Relaxed point defects in Bi4TeS5 (C2/m)

Each is one defect in a periodic cell, named by the atoms that it adds and removes. Nearby atoms may have rearranged, and its site needn't be the most stable one. Unless it was free, the lattice is the bulk crystal's, which may come from another functional.

Bi in place of one Te atom (Bi21S25Te4, charge -1), loosely relaxed in r2SCAN+rVV10:
50
Lattice="-8.8907 -6.1776 0.4047 1.9248 -8.2368 -8.1634 6.9659 -6.1776 7.7588" pbc="T T T"
S -1.156 -10.343 -7.061
Bi 1.819 -10.305 -5.82
Bi -7.191 -12.426 -5.407
S -4.627 -12.363 -5.044
S 0.399 -12.509 -4.24
S 1.348 -8.441 -3.985
S -2.32 -6.186 -2.775
S -2.339 -10.316 -2.74
S -2.321 -14.505 -2.602
Bi 0.19 -10.39 -2.391
Bi 0.218 -6.193 -2.416
Bi 0.278 -14.359 -2.303
Bi 5.823 -14.417 -1.186
S 3.137 -6.216 -1.22
S 3.136 -10.342 -1.107
Bi 5.85 -10.314 -1.119
S 3.051 -14.377 -1.041
Bi -3.077 -8.218 -0.876
Bi -3.091 -4.11 -0.854
Bi -3.056 -12.397 -0.8
S -5.781 -8.127 -0.833
Te -0.003 -4.113 -0.222
Te 0.006 -8.23 -0.099
Bi -0.014 -0.028 -0.009
Te -0.02 -12.332 0.086
Te -0.003 -16.457 0.193
S 5.765 -12.459 0.803
Bi 3.038 -8.198 0.775
Bi 3.075 -16.483 0.879
Bi 3.064 -12.351 0.855
S -3.073 -6.209 1.046
Bi -5.839 -10.269 1.079
S -3.144 -10.265 1.098
S -3.137 -14.365 1.186
Bi -5.85 -6.171 1.174
Bi -0.281 -6.232 2.317
Bi -0.178 -14.386 2.445
Bi -0.236 -10.193 2.405
S 2.316 -6.078 2.573
S 2.307 -10.244 2.709
S 2.349 -14.419 2.784
S -6.446 -8.298 3.034
S 7.79 -10.291 3.61
S -0.928 -12.143 4.129
S -0.395 -8.045 4.247
S 4.516 -8.238 5.023
Bi 7.061 -8.235 5.358
S -4.277 -10.255 5.532
Bi -1.725 -10.285 5.903
S 1.157 -10.239 7.072

N in place of one S atom (Bi20NS24Te5, charge -1), loosely relaxed in r2SCAN+rVV10:
50
Lattice="-8.8907 -6.1776 0.4047 1.9248 -8.2368 -8.1634 6.9659 -6.1776 7.7588" pbc="T T T"
Te 1.882 -8.252 -8.139
S -1.147 -10.391 -7.033
Bi 1.805 -10.496 -5.657
Bi 1.558 -6.942 -5.393
S -4.763 -12.662 -4.988
N 1.228 -8.854 -4.334
S 1.5 -12.43 -3.834
S 6.548 -12.35 -2.987
S -2.231 -10.154 -2.876
S -2.362 -6.119 -2.842
S -2.303 -14.535 -2.649
Bi 0.385 -10.017 -2.573
Bi 0.15 -6.042 -2.467
Bi 0.22 -14.508 -2.077
S 3.14 -6.203 -1.352
S 3.185 -10.307 -1.153
Bi 5.778 -14.414 -1.124
Bi 5.848 -10.28 -1.118
Bi -3.043 -12.316 -0.951
Bi -3.054 -8.219 -1.006
S 3.079 -14.511 -0.939
S -5.778 -8.193 -0.926
Bi -3.174 -4.088 -0.831
Te -0.044 -4.091 -0.333
Te -0.003 -8.112 -0.167
Te 0.01 -12.227 -0.062
Te 0 -16.505 0.204
Bi 3.025 -8.139 0.671
S 5.738 -12.409 0.83
Bi 3.043 -12.326 0.877
Bi 3.053 -16.522 0.97
Bi -5.84 -10.231 0.968
S -3.143 -10.249 0.973
S -3.126 -14.22 1.073
S -3.137 -6.158 1.055
Bi -5.845 -6.23 1.17
Bi -0.219 -14.258 2.348
Bi -0.259 -10.203 2.398
Bi -0.242 -6.166 2.447
S 2.328 -6.107 2.531
S 2.297 -10.192 2.632
S 2.317 -14.35 2.766
S -6.376 -8.318 2.966
S 7.416 -10.077 3.438
S -0.58 -12.139 4.204
S -0.621 -8.131 4.213
S 4.34 -8.17 5.023
Bi 6.884 -8.244 5.216
Bi -1.713 -10.306 5.999
S 1.117 -10.18 7.111

N in place of one S atom (Bi20NS24Te5, charge +1), loosely relaxed in r2SCAN+rVV10:
50
Lattice="-8.8907 -6.1776 0.4047 1.9248 -8.2368 -8.1634 6.9659 -6.1776 7.7588" pbc="T T T"
Te 1.918 -8.345 -7.976
S -1.181 -10.441 -6.957
Bi 1.548 -6.157 -5.822
Bi 2.03 -10.275 -5.662
S -4.735 -12.411 -4.963
S -4.381 -16.511 -4.924
S 0.875 -12.574 -4.102
N -0.267 -7.642 -3.683
S -1.726 -6.812 -3.33
S -2.412 -10.267 -2.751
Bi 0.027 -9.688 -2.778
S -2.278 -14.418 -2.665
Bi 0.347 -14.403 -2.349
Bi 0.565 -5.948 -2.301
Bi 5.84 -14.426 -1.219
S 3.16 -10.257 -1.206
Bi 5.821 -10.294 -1.222
S 3.133 -14.508 -1.067
S 3.176 -6.139 -1.123
Bi -2.95 -12.443 -0.85
Bi -3.133 -8.284 -0.789
S -5.825 -8.252 -0.644
Bi -3.104 -4.045 -0.626
Te 0.084 -12.324 -0.127
Te -0.006 -8.333 -0.036
Te 0.026 -16.581 0.134
Te 0.006 -4.005 0.284
S 5.79 -12.366 0.747
Bi 3.134 -12.356 0.766
Bi 3.098 -8.242 0.777
Bi 3.042 -16.513 0.992
S -3.095 -14.398 1.112
S -3.056 -10.219 1.1
S -3.096 -6.192 1.132
Bi -5.717 -10.325 1.281
Bi -5.803 -6.151 1.308
Bi -0.136 -14.287 2.178
Bi -0.024 -10.247 2.318
Bi -0.16 -6.152 2.329
S 2.388 -14.269 2.726
S 2.502 -10.273 2.693
S 2.4 -6.202 2.719
S 7.792 -10.253 3.627
S -1.533 -12.383 3.863
S -0.989 -8.458 4.115
S 4.598 -8.195 5.118
S 4.595 -4.167 5.092
Bi 7.158 -8.093 5.296
Bi -1.716 -10.367 5.739
S 1.179 -10.266 7.172

N in place of one S atom (Bi20NS24Te5, charge +3), relaxed in r2SCAN+rVV10:
50
Lattice="-8.8907 -6.1776 0.4047 1.9248 -8.2368 -8.1634 6.9659 -6.1776 7.7588" pbc="T T T"
S -1.311 -10.344 -7.086
Bi 1.894 -10.328 -5.76
Bi -7.143 -12.365 -5.605
S -4.579 -12.261 -5.173
S -4.494 -16.473 -4.932
S 0.387 -8.249 -4.168
S 0.23 -12.227 -4.145
S -2.328 -6.276 -2.702
S -2.345 -14.264 -2.626
S -2.622 -10.246 -2.62
Bi 0.304 -14.172 -2.356
Bi -0.051 -10.134 -2.402
Bi 0.27 -6.205 -2.41
Bi 5.688 -10.108 -1.308
S 3.079 -14.246 -1.173
Bi 5.762 -14.425 -1.038
S 2.959 -10.018 -0.984
S 3.122 -6.184 -1
Bi -3.211 -4.346 -0.948
Bi -3.16 -8.247 -0.813
Bi -3.102 -12.293 -0.734
S -5.887 -8.524 -0.511
Te -0.16 -16.594 -0.145
Te 0.021 -0.172 0.051
Te -0.032 -12.38 0.237
Te -0.144 -8.153 0.292
Te -0.121 -4.308 0.329
S 5.782 -12.386 0.623
N -3.486 -5.973 0.566
Bi 3.033 -16.445 0.68
Bi 3.076 -12.347 0.864
Bi 3.102 -8.269 0.909
S -3.128 -14.642 1.114
Bi -5.764 -6.104 1.2
S -3.125 -10.152 1.253
Bi -5.737 -10.294 1.403
Bi -1.832 -6.07 1.976
Bi 0.117 -14.469 2.42
Bi -0.133 -10.175 2.443
S 2.683 -14.494 2.621
S 2.389 -10.295 2.812
S 5.06 -5.831 3.525
S 7.439 -10.447 3.553
S -0.905 -8.179 4.257
S -0.057 -12.858 4.443
S 4.883 -7.664 4.432
S -4.217 -10.433 5.254
Bi 7.378 -8.362 5.343
Bi -1.546 -10.197 5.758
S 1.093 -10.481 6.927

N in place of one S atom (Bi20NS24Te5, atomic moments summing to 0.7 μB), loosely relaxed in r2SCAN+rVV10:
50
Lattice="-8.8907 -6.1776 0.4047 1.9248 -8.2368 -8.1634 6.9659 -6.1776 7.7588" pbc="T T T"
Te 1.918 -8.338 -8.078
S -1.154 -10.426 -6.987
Bi 1.463 -6.259 -5.777
Bi 1.88 -10.316 -5.659
S -4.782 -12.461 -4.976
S -4.472 -16.502 -4.947
S 0.902 -12.478 -4.071
N -0.182 -7.675 -3.756
S -1.665 -6.854 -3.384
S -2.384 -10.291 -2.772
Bi 0.137 -9.758 -2.83
S -2.231 -14.416 -2.65
Bi 0.393 -14.381 -2.292
Bi 0.576 -5.997 -2.297
Bi 5.845 -14.408 -1.244
S 3.157 -10.237 -1.206
Bi 5.818 -10.238 -1.214
S 3.201 -6.134 -1.118
S 3.128 -14.504 -1.02
Bi -3.091 -8.324 -0.863
Bi -2.941 -12.369 -0.847
S -5.804 -8.263 -0.68
Bi -3.099 -4.045 -0.63
Te 0.081 -12.29 -0.077
Te 0.002 -8.301 -0.011
Te 0.03 -16.567 0.145
Te 0.013 -4.068 0.179
S 5.783 -12.402 0.722
Bi 3.093 -12.353 0.805
Bi 3.076 -8.211 0.788
Bi 3.022 -16.536 1.014
S -3.091 -14.368 1.127
S -3.051 -10.203 1.068
S -3.113 -6.198 1.123
Bi -5.785 -10.279 1.287
Bi -5.831 -6.175 1.292
Bi -0.213 -14.286 2.201
Bi -0.066 -10.192 2.348
Bi -0.266 -6.173 2.306
S 2.337 -14.261 2.731
S 2.471 -10.258 2.696
S 2.32 -6.198 2.688
S 7.785 -10.313 3.593
S -1.371 -12.378 3.989
S -0.748 -8.355 4.244
S 4.612 -8.237 5.09
S 4.597 -4.125 5.081
Bi 7.159 -8.173 5.349
Bi -1.726 -10.338 5.787
S 1.175 -10.244 7.179

N in place of one S atom (Bi20NS24Te5, charge +2, atomic moments summing to 0.7 μB), loosely relaxed in r2SCAN+rVV10:
50
Lattice="-8.8907 -6.1776 0.4047 1.9248 -8.2368 -8.1634 6.9659 -6.1776 7.7588" pbc="T T T"
S -1.154 -10.085 -7.208
Bi 1.696 -10.159 -6.019
Bi -6.814 -12.333 -5.26
S -4.68 -16.334 -5.119
S -4.273 -12.416 -5.056
S 0.42 -8.259 -4.202
S 0.887 -12.431 -4.121
S -1.746 -15.77 -3.673
S -7.313 -10.455 -3.471
S -2.297 -10.351 -2.706
S -2.355 -6.152 -2.721
N -1.756 -14.832 -2.425
Bi 0.264 -10.228 -2.403
Bi 0.236 -6.244 -2.399
Bi 0.601 -14.355 -2.295
Bi 5.824 -14.491 -1.34
S 3.119 -14.44 -1.088
S 3.137 -10.261 -1.038
Bi 5.848 -10.238 -0.973
S 3.109 -6.187 -1.017
Bi -3.035 -8.283 -0.871
Bi -2.986 -4.188 -0.911
Bi -3.042 -12.334 -0.835
S -5.754 -8.364 -0.714
Te 0.018 -12.467 -0.015
Te 0.012 -8.3 0.023
Te 0.05 -16.596 0.17
Te 0.031 -4.208 0.156
S 5.819 -12.386 0.657
Bi 3.101 -16.479 0.846
Bi 3.101 -12.316 0.868
Bi 3.053 -8.24 0.908
S -3.057 -10.469 1.011
S -3.128 -6.305 1.118
Bi -5.787 -6.241 1.127
S -3.098 -14.438 1.214
Bi -5.813 -10.361 1.267
Bi -0.11 -14.525 2.348
Bi -0.139 -10.363 2.369
Bi -0.219 -6.215 2.435
S 2.43 -14.466 2.717
S 2.384 -10.368 2.789
S 2.32 -6.194 2.818
S -1.224 -12.339 4.122
S -3.871 -9.622 5.028
S 4.713 -8.358 5.052
Bi -1.214 -10.103 5.492
Bi 7.287 -8.203 5.506
S 1.285 -10.241 6.918
Te -1.929 -12.257 7.987
